Relaxed structures from a DFT study of interstitial H in amorphous In-Ga-Zn oxide (In:Ga:Zn = 3:1:2)

They can include metastable forms and reference structures, such as a clean host or a free molecule. Learned potentials proposed many of the starting structures, and made any amorphous part.

A periodic cell (Ga12HIn36O96Zn24, charge -1), relaxed in r2SCAN:
169
Lattice="13.0138 0 0 0 13.0138 0 0 0 13.0138" pbc="T T T"
O 12.047 2.76 0.065
O 5.109 9.392 0.179
O 3.347 3.468 0.307
In 8.559 4.337 0.256
O 10.728 0.041 0.373
In 5.343 4.327 0.379
O 1.83 8.121 0.493
O 7.566 12.979 0.482
Zn 10.292 9.08 0.71
O 4.663 12.581 0.736
In 1.48 10.153 1.015
O 6.946 3.106 1.192
Zn 12.056 11.856 1.166
Ga 9.216 12.569 1.264
Zn 2.927 0.103 1.407
O 12.396 5.066 1.4
In 1.062 6.391 1.369
O 9.55 10.737 1.424
Zn 10.747 6.091 1.518
H 1.647 12.147 1.667
Ga 12.318 3.24 1.834
O 4.524 7.166 1.828
O 7.202 8.28 1.797
Zn 6.167 12.682 1.921
O 12.615 10.161 2.14
O 9.066 5.208 2.191
In 5.139 9.151 2.245
In 2.772 3.318 2.303
O 10.346 7.805 2.289
Zn 8.101 9.971 2.326
O 3.161 10.17 2.305
O 0.847 2.609 2.479
O 4.837 4.302 2.56
O 2.393 5.331 2.578
O 6.41 10.905 2.708
O 12.504 12.876 2.793
O 10.902 2.758 2.883
O 9.217 0.197 3.008
O 3.186 1.322 2.975
O 0.402 7.039 3.232
In 8.306 7.148 3.188
In 6.309 3.03 3.298
Ga 4.705 6.067 3.28
Zn 1.106 0.919 3.41
In 12.094 8.56 3.392
O 6.166 0.862 3.46
In 11.059 0.884 3.834
In 9.7 4.12 3.944
O 6.422 6.329 4.012
Zn 12.834 11.378 4.08
O 8.241 9.169 4.165
O 4.754 9.184 4.279
In 2.887 10.556 4.296
O 8.032 2.955 4.377
In 1.665 5.979 4.501
O 0.744 9.675 4.53
O 1.617 12.288 4.625
In 8.021 0.728 4.665
In 4.338 0.778 4.703
O 8.997 5.989 4.834
O 3.718 6.433 4.815
In 6.407 10.462 4.795
O 12.967 1.424 5.134
O 5.002 2.796 5.137
O 11.466 4.671 5.075
O 11.098 11.684 5.102
O 11.077 8.342 5.179
O 1.537 4.096 5.291
In 9.739 10.077 5.335
O 4.55 11.755 5.288
O 8.022 11.609 5.524
O 9.886 1.424 5.622
Zn 7.206 5.891 5.707
Zn 3.208 3.369 5.894
In 10.63 6.394 6.041
In 4.473 8.029 5.985
O 2.842 1.443 6.067
In 12.749 3.31 6.059
Ga 1.348 0.326 6.194
O 1.146 7.161 6.244
Ga 1.006 9.008 6.197
O 2.857 9.54 6.256
O 6.918 0.847 6.437
O 6.17 9.34 6.573
In 10.939 0.045 6.816
In 6.056 2.568 7.045
O 6.597 4.544 6.953
O 9.403 9.293 7.222
Zn 9.673 2.713 7.261
O 12.89 12.793 7.259
O 9.848 4.686 7.373
O 7.704 6.88 7.38
In 3.968 11.133 7.352
Ga 7.662 8.684 7.502
In 7.443 12.126 7.531
O 3.599 4.257 7.567
O 12.97 9.502 7.586
O 2.361 12.399 7.616
O 11.543 2.139 7.685
O 0.089 4.641 7.821
Ga 0.419 6.487 7.774
O 11.632 6.929 7.836
Zn 5.066 5.423 7.888
O 4.6 7.248 7.881
O 9.403 12.383 8.023
Zn 11.104 8.902 8.199
O 5.596 11.933 8.385
O 1.323 2.173 8.485
In 0.449 11.31 8.5
Zn 2.974 1.065 8.614
O 4.911 1.898 8.643
O 8.199 2.804 8.613
In 8.011 5.071 8.559
In 1.992 4.134 8.808
In 11.163 4.959 9.029
O 7.313 9.719 9.016
O 3.656 9.789 8.977
O 1.709 6.391 9.143
Zn 3.209 7.658 9.081
Ga 12.639 1.95 9.222
O 6.06 4.932 9.609
O 11.701 11.08 9.627
Zn 10.062 12.071 9.838
Zn 5.302 0.195 9.889
Zn 5.074 3.287 9.998
O 9.377 5.663 9.994
O 10.456 8.684 10.029
In 5.464 9.518 10.032
O 1.695 11.404 10.048
O 10.048 0.981 10.233
Ga 8.466 1.914 10.214
O 11.932 3.371 10.256
O 3.472 0.651 10.545
O 0.883 8.865 10.543
O 7.074 0.734 10.614
O 12.849 0.76 10.637
O 3.047 3.53 10.551
O 12.126 6.088 10.589
Ga 2.466 9.843 10.639
In 8.534 9.272 10.654
O 3.638 8.32 10.91
Zn 6.049 6.183 11.031
Zn 0.773 7.043 10.96
O 6.612 8.041 11.065
In 12.15 9.852 11.232
O 8.985 11.192 11.189
O 5.646 11.302 11.201
In 10.365 7.013 11.358
In 1.455 12.713 11.574
Zn 7.419 12.116 11.665
In 11.206 1.355 11.868
Ga 3.475 2.041 11.88
O 5.333 2.628 11.875
O 8.618 2.705 11.926
Zn 2.757 4.802 11.963
In 12.244 4.552 12.078
O 4.381 5.851 12.147
O 1.113 5.64 12.321
O 2.798 10.767 12.294
O 8.962 8.227 12.442
O 11.696 8.359 12.599
O 0.108 11.259 12.614
Zn 6.98 1.741 12.655
O 10.325 5.368 12.716
Ga 4.572 11.098 12.706
O 6.983 5.64 12.771
O 2.216 1.092 12.868
In 3.799 7.725 12.918
Zn 7.191 7.661 13.009

A periodic cell (Ga12HIn36O96Zn24, charge -1), relaxed in HSE06:
169
Lattice="13.0138 0 0 0 13.0138 0 0 0 13.0138" pbc="T T T"
O 12.031 2.784 0.046
Zn 7.2 7.646 0.013
O 5.071 9.399 0.202
O 3.345 3.45 0.306
In 8.548 4.349 0.268
O 10.748 0.026 0.402
In 5.33 4.316 0.383
O 1.839 8.117 0.506
O 7.575 12.978 0.495
Zn 10.273 9.072 0.712
O 4.667 12.566 0.746
In 1.485 10.142 1.028
O 6.922 3.11 1.198
Zn 12.077 11.84 1.196
Ga 9.222 12.564 1.272
Zn 2.927 0.109 1.385
O 12.388 5.081 1.383
In 1.051 6.392 1.356
O 9.526 10.734 1.421
Zn 10.734 6.102 1.501
H 1.633 12.144 1.655
Ga 12.316 3.26 1.811
O 4.521 7.185 1.841
O 7.203 8.274 1.812
Zn 6.173 12.667 1.927
O 9.064 5.215 2.182
O 12.627 10.142 2.154
In 2.749 3.322 2.282
O 10.348 7.811 2.297
In 5.117 9.164 2.257
Zn 8.087 9.969 2.342
O 3.139 10.173 2.333
O 0.834 2.606 2.455
O 4.83 4.31 2.561
O 2.363 5.32 2.553
O 6.396 10.894 2.728
O 12.489 12.871 2.827
O 10.902 2.777 2.859
O 9.226 0.208 3.008
O 3.167 1.334 2.952
O 0.407 7.045 3.22
In 8.307 7.159 3.202
In 6.289 3.015 3.279
Ga 4.737 6.077 3.276
Zn 1.089 0.93 3.423
In 12.099 8.553 3.405
O 6.156 0.858 3.47
In 11.056 0.922 3.812
In 9.69 4.12 3.918
O 6.438 6.325 4.017
Zn 12.822 11.379 4.116
O 8.243 9.177 4.178
O 8.028 2.956 4.316
O 4.741 9.204 4.287
In 2.878 10.561 4.316
In 1.683 5.999 4.474
In 8.031 0.755 4.649
O 0.736 9.675 4.556
O 1.62 12.284 4.628
In 4.299 0.771 4.662
O 9.007 5.982 4.82
O 3.722 6.455 4.787
In 6.397 10.465 4.81
O 12.959 1.431 5.142
O 4.978 2.779 5.107
O 11.447 4.644 5.062
O 11.079 11.64 5.127
O 11.064 8.316 5.172
O 1.519 4.128 5.269
O 4.543 11.772 5.298
In 9.729 10.058 5.352
O 7.989 11.635 5.517
O 9.913 1.425 5.597
Zn 7.224 5.862 5.71
Zn 3.172 3.37 5.877
O 2.818 1.449 6.008
In 12.749 3.315 6.038
In 10.642 6.363 6.019
In 4.455 8.043 5.978
Ga 1.363 0.309 6.2
O 1.16 7.168 6.232
Ga 1.009 9.014 6.217
O 2.857 9.56 6.274
O 7.04 0.959 6.465
O 6.166 9.313 6.555
In 10.963 0.049 6.785
In 5.973 2.575 7
O 6.605 4.512 6.957
O 9.378 9.272 7.222
O 12.904 12.736 7.221
Zn 9.693 2.705 7.298
O 9.865 4.689 7.37
O 7.677 6.853 7.386
In 3.99 11.148 7.373
Ga 7.638 8.656 7.503
In 7.48 12.215 7.499
O 3.609 4.239 7.552
O 12.966 9.499 7.603
O 2.394 12.418 7.619
O 11.56 2.106 7.688
Ga 0.441 6.457 7.742
O 0.111 4.62 7.798
O 11.654 6.9 7.801
O 4.555 7.228 7.845
Zn 5.078 5.421 7.88
O 9.436 12.4 8.009
Zn 11.088 8.845 8.18
O 5.648 11.971 8.341
O 1.332 2.172 8.505
In 0.425 11.302 8.518
O 4.917 1.905 8.633
In 8.02 5.057 8.562
Zn 2.963 1.047 8.663
O 8.281 2.845 8.69
In 2.009 4.123 8.794
In 11.162 4.984 9.019
O 7.28 9.621 9.044
O 3.694 9.808 8.999
O 1.71 6.375 9.126
Zn 3.212 7.656 9.084
Ga 12.645 1.976 9.234
O 6.061 4.941 9.605
O 11.728 11.122 9.696
Zn 10.06 12.078 9.839
Zn 5.345 0.21 9.869
Zn 5.084 3.288 9.998
O 9.386 5.699 9.966
O 10.458 8.692 10.02
O 1.7 11.414 10.035
In 5.464 9.486 10.086
O 11.948 3.411 10.228
O 10.059 0.977 10.304
Ga 8.499 1.936 10.267
O 3.518 0.645 10.547
O 3.045 3.533 10.544
O 0.893 8.87 10.548
O 7.092 0.757 10.641
O 12.114 6.103 10.583
In 8.537 9.261 10.646
Ga 2.471 9.852 10.635
O 12.876 0.79 10.654
Zn 0.775 7.034 10.932
O 3.627 8.315 10.914
Zn 6.039 6.163 11.051
O 6.584 8.022 11.119
In 12.165 9.845 11.239
O 8.956 11.18 11.154
O 5.652 11.281 11.21
In 10.363 7.024 11.347
In 1.443 12.686 11.584
Zn 7.418 12.121 11.672
In 11.253 1.312 11.904
Ga 3.478 2.036 11.862
O 5.324 2.638 11.876
O 8.605 2.73 11.965
Zn 2.748 4.788 11.972
In 12.223 4.566 12.059
O 4.365 5.848 12.177
O 1.099 5.635 12.312
O 2.792 10.771 12.287
O 8.959 8.223 12.423
O 11.678 8.373 12.587
O 0.119 11.247 12.627
Zn 6.979 1.749 12.663
O 10.311 5.38 12.7
Ga 4.563 11.101 12.702
O 2.22 1.078 12.835
O 6.967 5.623 12.788
In 3.799 7.725 12.927

A periodic cell (Ga12HIn36O96Zn24, charge +1), relaxed in r2SCAN:
169
Lattice="13.0138 0 0 0 13.0138 0 0 0 13.0138" pbc="T T T"
Zn 7.312 7.486 0
O 1.998 0.866 0.094
H 0.411 2.084 0.067
O 12.583 2.608 0.129
In 8.623 4.286 0.294
O 10.745 0.188 0.405
O 3.348 3.192 0.369
In 5.37 4.248 0.408
O 4.715 9.676 0.451
O 7.546 12.948 0.478
O 1.98 8.143 0.588
O 4.573 12.948 0.554
Zn 10.209 9.046 0.684
In 1.331 10.057 0.956
O 7.003 3.066 1.217
Zn 12.028 11.912 1.207
Ga 9.219 12.624 1.224
O 12.439 5.047 1.313
In 1.115 6.414 1.313
O 9.575 10.786 1.301
Zn 10.785 6.119 1.485
O 7.397 8.356 1.717
Zn 2.736 12.963 1.651
O 4.667 7.188 1.775
Zn 6.096 12.743 1.856
Ga 12.428 3.318 1.97
O 9.092 5.261 2.145
O 12.523 10.163 2.148
In 5.448 9.066 2.236
O 10.323 7.82 2.284
O 2.571 11.151 2.261
In 2.804 3.298 2.371
Zn 8.218 10.116 2.4
O 4.846 4.32 2.562
O 2.41 5.338 2.553
O 10.842 2.794 2.665
O 6.442 10.978 2.67
O 0.869 2.714 2.788
O 12.648 12.934 2.781
O 9.214 0.201 2.981
O 3.187 1.282 2.979
O 0.31 7.036 3.139
Ga 4.673 6.099 3.24
In 8.348 7.223 3.217
In 6.283 3.013 3.285
O 6.145 0.866 3.434
In 12.032 8.581 3.45
In 11.052 0.932 3.68
Zn 1.136 1.084 3.882
In 9.687 4.119 3.871
O 6.345 6.552 4.032
O 4.572 9.349 4.105
Zn 12.844 11.41 4.074
O 8.206 9.275 4.183
O 8.014 2.996 4.309
In 2.83 10.671 4.301
In 1.584 6.042 4.444
O 0.762 9.654 4.483
In 8.017 0.812 4.644
In 4.335 0.808 4.71
O 3.64 6.508 4.727
O 8.925 5.945 4.767
In 6.354 10.593 4.778
O 1.528 12.256 4.883
O 11.418 4.712 4.993
O 12.557 1.471 5.149
O 4.917 2.816 5.111
O 11.132 11.702 5.092
O 10.929 8.375 5.217
O 4.561 11.813 5.307
O 1.434 4.246 5.405
In 9.687 10.193 5.435
O 7.989 11.723 5.481
O 9.82 1.505 5.605
O 2.491 1.573 5.614
Zn 7.139 5.867 5.645
Zn 3.115 3.433 5.778
In 4.41 8.094 5.858
In 10.488 6.355 6.046
In 12.645 3.371 6.064
O 1.092 7.217 6.191
Ga 1.016 9.065 6.185
O 2.853 9.629 6.296
O 6.821 0.996 6.393
Ga 1.639 0.21 6.505
O 6.081 9.387 6.518
In 11.207 0.251 6.632
O 6.581 4.557 6.938
In 5.836 2.643 7.106
O 7.865 6.864 7.226
Zn 9.607 2.667 7.252
O 9.855 4.636 7.366
O 9.222 9.463 7.353
In 4.2 11.129 7.434
O 0.073 12.83 7.421
O 3.725 4.095 7.482
Ga 7.531 8.629 7.476
O 12.84 9.508 7.498
In 7.609 12.408 7.472
O 11.578 2.207 7.743
Ga 0.369 6.497 7.704
O 4.568 7.239 7.734
O 2.939 12.735 7.698
O 11.573 6.887 7.776
O 9.614 12.493 7.833
O 0.064 4.644 7.855
Zn 5.042 5.436 7.888
Zn 11.005 8.782 8.049
In 7.998 5.073 8.525
O 5.908 11.858 8.464
O 1.375 2.181 8.564
In 0.205 11.185 8.606
O 8.189 2.834 8.656
In 2.043 4.195 8.688
O 4.951 1.849 8.811
Zn 3.009 1.19 9.039
In 11.16 4.898 9.034
O 1.716 6.468 9.009
Zn 3.242 7.718 8.978
O 3.752 9.819 9.034
Ga 12.681 1.963 9.27
O 7.131 8.973 9.255
O 6.033 4.924 9.602
Zn 10.057 12.204 9.7
Zn 5.411 0.168 9.892
O 11.647 11.186 9.877
O 1.719 11.481 9.876
O 9.381 5.646 9.963
O 10.604 8.647 9.964
O 10.086 1.059 10.136
Ga 8.497 1.953 10.231
Zn 4.997 3.274 10.162
In 5.401 9.4 10.295
O 11.881 3.332 10.399
O 3.078 3.685 10.377
O 12.18 6.082 10.537
O 0.801 8.927 10.505
In 8.732 9.352 10.455
Ga 2.403 9.89 10.57
O 7.131 0.782 10.706
O 12.844 0.824 10.731
O 3.566 0.551 10.845
Zn 0.876 7.038 10.826
O 3.4 8.271 10.888
O 8.905 11.279 10.959
Zn 5.912 6.056 11.088
In 10.384 6.958 11.308
In 12.083 9.786 11.308
O 5.617 11.277 11.278
In 1.38 12.649 11.553
O 5.945 7.894 11.666
Zn 7.384 12.088 11.682
In 11.117 1.478 11.848
O 5.387 2.551 11.993
O 8.886 2.605 12.02
Zn 2.744 4.551 12
In 12.356 4.601 12.075
O 8.917 8.236 12.23
O 2.667 10.868 12.22
O 1.2 5.658 12.284
O 4.301 5.687 12.296
Ga 3.752 1.521 12.449
O 11.644 8.272 12.648
Zn 7.086 1.727 12.673
O 10.401 5.306 12.688
O 7.04 5.521 12.732
O 0.047 11.231 12.664
Ga 4.408 11.298 12.695
In 3.958 7.728 12.849

A periodic cell (Ga12HIn36O96Zn24, charge +1), relaxed in HSE06:
169
Lattice="13.0138 0 0 0 13.0138 0 0 0 13.0138" pbc="T T T"
H 0.372 2.13 0.042
Zn 7.303 7.493 0.003
O 2.03 0.844 0.063
O 12.543 2.632 0.114
In 8.612 4.297 0.302
O 10.751 0.171 0.423
O 3.356 3.177 0.364
In 5.363 4.238 0.413
O 4.695 9.668 0.473
O 7.56 12.953 0.487
O 1.976 8.129 0.588
O 4.589 12.929 0.55
Zn 10.194 9.045 0.687
In 1.34 10.042 0.96
O 6.99 3.076 1.222
Zn 12.029 11.883 1.231
Ga 9.223 12.621 1.241
O 12.426 5.061 1.308
In 1.118 6.402 1.312
O 9.564 10.787 1.321
Zn 10.768 6.123 1.476
Zn 2.762 12.95 1.631
O 7.386 8.345 1.735
O 4.66 7.195 1.787
Zn 6.111 12.733 1.862
Ga 12.416 3.341 1.966
O 9.091 5.255 2.148
O 12.536 10.126 2.139
In 5.44 9.063 2.245
In 2.789 3.286 2.346
O 10.321 7.821 2.287
O 2.558 11.142 2.264
Zn 8.204 10.105 2.41
O 2.385 5.307 2.539
O 4.842 4.309 2.568
O 0.86 2.683 2.725
O 10.844 2.81 2.674
O 6.433 10.966 2.686
O 12.612 12.913 2.812
O 9.223 0.214 2.991
O 3.174 1.282 2.966
O 0.337 7.036 3.14
Ga 4.711 6.095 3.24
In 8.352 7.224 3.23
In 6.274 2.998 3.28
O 6.141 0.864 3.443
In 12.049 8.565 3.442
In 11.049 0.962 3.682
Zn 1.117 1.083 3.873
In 9.671 4.122 3.867
O 6.378 6.51 4.02
O 4.57 9.358 4.11
Zn 12.828 11.409 4.113
O 8.212 9.267 4.191
O 8.01 2.991 4.282
In 2.823 10.667 4.299
In 1.614 6.04 4.433
O 0.759 9.657 4.493
In 8.026 0.818 4.645
In 4.305 0.8 4.682
O 3.655 6.53 4.701
O 8.947 5.957 4.777
In 6.343 10.597 4.788
O 1.536 12.25 4.872
O 11.407 4.681 4.986
O 12.555 1.479 5.144
O 4.908 2.782 5.114
O 11.119 11.663 5.135
O 10.945 8.352 5.195
O 4.554 11.825 5.309
O 1.42 4.235 5.356
In 9.685 10.162 5.433
O 7.973 11.719 5.48
O 9.834 1.501 5.598
O 2.481 1.557 5.609
Zn 7.158 5.854 5.657
Zn 3.091 3.413 5.798
In 4.388 8.109 5.862
In 10.54 6.336 6.014
In 12.649 3.367 6.058
O 1.109 7.215 6.182
Ga 1.017 9.062 6.188
O 2.852 9.639 6.293
O 6.914 1.04 6.422
Ga 1.636 0.189 6.492
O 6.073 9.383 6.51
In 11.199 0.241 6.628
O 6.584 4.53 6.942
In 5.833 2.634 7.073
Zn 9.63 2.677 7.27
O 7.768 6.853 7.267
O 9.219 9.42 7.328
O 9.868 4.658 7.363
In 4.201 11.143 7.443
O 0.066 12.798 7.386
O 3.689 4.133 7.472
Ga 7.513 8.626 7.485
O 12.861 9.504 7.515
In 7.625 12.411 7.458
O 11.592 2.19 7.737
Ga 0.39 6.488 7.687
O 11.596 6.88 7.749
O 4.529 7.232 7.714
O 2.924 12.725 7.696
O 0.077 4.642 7.837
O 9.616 12.497 7.844
Zn 5.052 5.436 7.88
Zn 11.008 8.763 8.049
O 5.91 11.902 8.43
In 8 5.072 8.529
O 1.371 2.191 8.59
In 0.2 11.191 8.605
O 8.25 2.87 8.702
In 2.039 4.196 8.698
O 4.948 1.882 8.777
Zn 3.004 1.185 9.033
In 11.16 4.931 9.026
O 1.706 6.467 9.012
Zn 3.238 7.718 8.985
O 3.765 9.834 9.042
Ga 12.676 1.993 9.285
O 7.132 9.02 9.258
O 6.036 4.939 9.601
Zn 10.065 12.206 9.71
Zn 5.438 0.215 9.862
O 9.387 5.684 9.939
O 11.671 11.203 9.9
O 1.698 11.481 9.887
O 10.593 8.666 9.959
O 10.098 1.06 10.177
Zn 4.991 3.288 10.15
Ga 8.523 1.971 10.26
In 5.401 9.392 10.305
O 11.888 3.372 10.374
O 3.08 3.716 10.375
O 12.16 6.103 10.54
O 0.815 8.928 10.526
In 8.731 9.363 10.457
Ga 2.41 9.897 10.572
O 7.146 0.799 10.709
O 3.612 0.559 10.82
O 12.854 0.855 10.753
Zn 0.867 7.033 10.823
O 3.416 8.283 10.89
O 8.902 11.279 10.956
Zn 5.906 6.044 11.11
In 10.37 6.976 11.3
In 12.1 9.788 11.302
O 5.641 11.239 11.299
In 1.359 12.633 11.562
O 5.937 7.891 11.668
Zn 7.386 12.1 11.679
In 11.13 1.44 11.873
O 5.389 2.56 11.991
O 8.885 2.621 12.044
Zn 2.744 4.552 12.011
In 12.324 4.619 12.063
O 8.901 8.241 12.216
O 2.677 10.868 12.214
O 1.178 5.639 12.287
O 4.297 5.689 12.327
Ga 3.768 1.509 12.429
O 11.616 8.296 12.625
Zn 7.092 1.736 12.679
O 10.382 5.323 12.679
O 7.031 5.517 12.749
O 0.061 11.22 12.678
Ga 4.418 11.283 12.69
In 3.958 7.73 12.856

A periodic cell (Ga12HIn36O96Zn24, charge +1), relaxed in r2SCAN:
169
Lattice="13.0138 0 0 0 13.0138 0 0 0 13.0138" pbc="T T T"
O 12.183 2.78 0.046
O 2.126 0.756 0.123
O 10.697 0.092 0.297
In 8.608 4.312 0.288
O 3.36 3.169 0.365
In 5.35 4.24 0.43
O 4.709 9.659 0.473
O 7.538 12.958 0.457
O 1.965 8.152 0.607
O 4.641 12.92 0.569
Zn 10.131 8.985 0.667
In 1.366 10.087 0.969
Zn 11.76 11.634 1.086
O 6.994 3.078 1.242
Ga 9.196 12.657 1.201
In 1.078 6.42 1.31
O 9.655 10.803 1.324
O 12.431 5.08 1.407
Zn 10.785 6.114 1.517
O 7.432 8.377 1.705
Zn 2.87 12.979 1.72
Ga 12.351 3.264 1.823
O 4.689 7.18 1.783
Zn 6.129 12.741 1.868
H 0.053 0.594 2.16
O 9.069 5.274 2.16
In 5.476 9.059 2.24
O 12.568 10.216 2.239
In 2.717 3.278 2.323
O 10.335 7.836 2.305
O 2.596 11.164 2.291
Zn 8.264 10.13 2.408
O 0.797 2.46 2.549
O 2.367 5.301 2.52
O 4.83 4.32 2.587
O 12.495 12.926 2.562
O 10.838 2.797 2.74
O 6.487 10.977 2.674
O 9.214 0.204 2.963
O 3.228 1.329 3.066
Ga 4.692 6.092 3.247
O 0.367 7.087 3.163
In 8.354 7.227 3.211
In 6.287 3.034 3.305
O 6.17 0.876 3.438
In 12.051 8.581 3.474
In 11.019 0.957 3.729
In 9.689 4.141 3.883
Zn 12.911 11.417 4.042
Zn 1.328 1.338 4.106
O 6.342 6.601 4.058
O 4.608 9.347 4.112
O 8.236 9.278 4.182
In 2.864 10.679 4.318
O 8.016 3.006 4.351
In 1.591 6 4.432
O 0.811 9.671 4.509
In 8.023 0.811 4.635
O 3.639 6.492 4.719
In 4.439 0.827 4.793
O 8.926 5.962 4.767
In 6.386 10.584 4.779
O 1.534 12.315 4.822
O 11.409 4.753 5.025
O 11.17 11.768 4.989
O 12.592 1.482 5.101
O 4.986 2.835 5.189
O 1.455 4.085 5.179
O 10.949 8.412 5.243
O 4.585 11.807 5.315
In 9.722 10.22 5.414
O 8.034 11.717 5.473
O 9.832 1.482 5.605
O 2.574 1.554 5.722
Zn 7.153 5.905 5.657
Zn 3.171 3.453 5.821
In 4.439 8.07 5.848
In 12.644 3.394 6.041
In 10.45 6.381 6.081
O 1.122 7.196 6.179
Ga 1.062 9.047 6.193
O 2.896 9.619 6.3
O 6.793 0.923 6.365
Ga 1.681 0.146 6.521
O 6.109 9.391 6.524
In 11.237 0.239 6.632
O 6.58 4.618 6.956
In 6.022 2.644 7.149
O 7.976 6.896 7.211
Zn 9.644 2.663 7.261
O 9.853 4.627 7.38
O 9.245 9.524 7.351
In 4.249 11.085 7.444
O 0.094 12.77 7.381
O 3.616 4.235 7.486
Ga 7.571 8.65 7.477
O 12.888 9.489 7.509
In 7.65 12.375 7.475
O 11.603 2.176 7.688
Ga 0.38 6.524 7.7
O 4.599 7.265 7.749
O 2.949 12.659 7.728
O 0.097 4.666 7.774
O 11.579 6.901 7.782
O 9.648 12.521 7.843
Zn 5.016 5.437 7.92
Zn 11.028 8.816 8.048
O 1.39 2.163 8.525
In 8.003 5.096 8.532
O 5.94 11.853 8.462
O 8.128 2.798 8.582
In 0.24 11.171 8.629
In 1.998 4.197 8.74
O 4.949 1.893 8.761
Zn 3.015 1.182 9.016
In 11.183 4.929 9.019
O 1.698 6.483 9.025
Zn 3.241 7.711 8.981
O 3.757 9.809 9.054
Ga 12.701 1.962 9.24
O 7.146 8.965 9.254
O 6.034 4.917 9.609
Zn 10.1 12.272 9.728
O 11.621 11.141 9.824
Zn 5.407 0.19 9.851
O 1.719 11.482 9.926
O 9.381 5.626 9.968
O 10.59 8.634 9.95
O 10.088 1.134 10.146
Ga 8.465 1.977 10.214
Zn 4.972 3.27 10.163
O 11.978 3.384 10.261
In 5.406 9.373 10.301
O 3.059 3.671 10.4
In 8.747 9.403 10.434
O 0.803 8.921 10.492
O 7.123 0.768 10.646
O 12.158 6.105 10.55
Ga 2.407 9.882 10.598
O 12.838 0.773 10.666
O 3.613 0.556 10.806
Zn 0.871 7.033 10.845
O 3.384 8.253 10.901
O 8.922 11.322 10.953
Zn 5.881 6.03 11.109
In 10.356 6.968 11.305
In 12.082 9.764 11.28
O 5.631 11.238 11.291
In 1.357 12.657 11.595
O 5.92 7.874 11.669
Zn 7.37 12.104 11.651
In 11.175 1.477 11.848
O 5.386 2.547 11.988
O 8.742 2.676 11.967
Zn 2.706 4.531 12.029
In 12.302 4.593 12.065
O 8.881 8.268 12.208
O 2.676 10.856 12.246
O 1.169 5.653 12.29
O 4.271 5.672 12.313
Ga 3.772 1.495 12.433
Zn 7.072 1.747 12.671
O 10.361 5.378 12.712
O 11.616 8.294 12.651
O 0.032 11.176 12.66
Ga 4.425 11.281 12.705
O 7.008 5.535 12.755
In 3.939 7.715 12.866
Zn 7.292 7.492 13.005
